Relaxed crystal structures

Ce2ReN3 (Immm), relaxed in r2SCAN+rVV10:
{"group": "Immm", "cell": {"a": 3.429, "b": 3.826, "c": 12.748}, "sites": [["Ce", "4i", 0, 0, 0.3499], ["Re", "2a", 0, 0, 0], ["N", "2d", 0.5, 0, 0.5], ["N", "4i", 0, 0, 0.1673]]}

CrTh2N3 (Immm), relaxed in r2SCAN+rVV10:
{"group": "Immm", "cell": {"a": 3.516, "b": 3.877, "c": 12.785}, "sites": [["Th", "4i", 0, 0, 0.3562], ["Cr", "2a", 0, 0, 0], ["N", "2d", 0.5, 0, 0.5], ["N", "4i", 0, 0, 0.1665]]}

Th2N3H (P3m1), relaxed in r2SCAN+rVV10:
{"group": "P3m1", "cell": {"a": 4.014, "c": 6.075}, "sites": [["Th", "1b", "1/3", "2/3", 0.255], ["Th", "1c", "2/3", "1/3", 0.738], ["N", "1b", "1/3", "2/3", 0.635], ["N", "1c", "2/3", "1/3", 0.3369], ["N", "1a", 0, 0, 0.9749], ["H", "1a", 0, 0, 0.1438]]}

KTh2N3 (P-3m1), relaxed in r2SCAN+rVV10:
{"group": "P-3m1", "cell": {"a": 3.735, "c": 9.394}, "sites": [["Th", "2d", "1/3", "2/3", 0.1676], ["K", "1b", 0, 0, 0.5], ["N", "1a", 0, 0, 0], ["N", "2d", "2/3", "1/3", 0.2707]]}

CsTh2N3 (P-3m1), relaxed in r2SCAN+rVV10:
{"group": "P-3m1", "cell": {"a": 3.75, "c": 10.072}, "sites": [["Th", "2d", "1/3", "2/3", 0.1557], ["Cs", "1b", 0, 0, 0.5], ["N", "1a", 0, 0, 0], ["N", "2d", "2/3", "1/3", 0.2507]]}

CsHf2N3 (P-3m1), relaxed in r2SCAN+rVV10:
{"group": "P-3m1", "cell": {"a": 3.295, "c": 9.635}, "sites": [["Hf", "2d", "1/3", "2/3", 0.1462], ["Cs", "1b", 0, 0, 0.5], ["N", "1a", 0, 0, 0], ["N", "2d", "2/3", "1/3", 0.244]]}

KHf2N3 (P-3m1), relaxed in r2SCAN+rVV10:
{"group": "P-3m1", "cell": {"a": 3.249, "c": 9.009}, "sites": [["Hf", "2d", "1/3", "2/3", 0.1571], ["K", "1b", 0, 0, 0.5], ["N", "1a", 0, 0, 0], ["N", "2d", "2/3", "1/3", 0.2643]]}

FrHf2N3 (P-3m1), relaxed in r2SCAN+rVV10:
{"group": "P-3m1", "cell": {"a": 3.324, "c": 9.756}, "sites": [["Hf", "2d", "1/3", "2/3", 0.144], ["Fr", "1b", 0, 0, 0.5], ["N", "1a", 0, 0, 0], ["N", "2d", "2/3", "1/3", 0.2392]]}

CsHf2N3 (P63/mmc), relaxed in r2SCAN+rVV10:
{"group": "P6_3/mmc", "cell": {"a": 3.296, "c": 19.258}, "sites": [["Hf", "4f", "1/3", "2/3", 0.0732], ["Cs", "2b", 0, 0, 0.25], ["N", "2a", 0, 0, 0], ["N", "4f", "1/3", "2/3", 0.622]]}
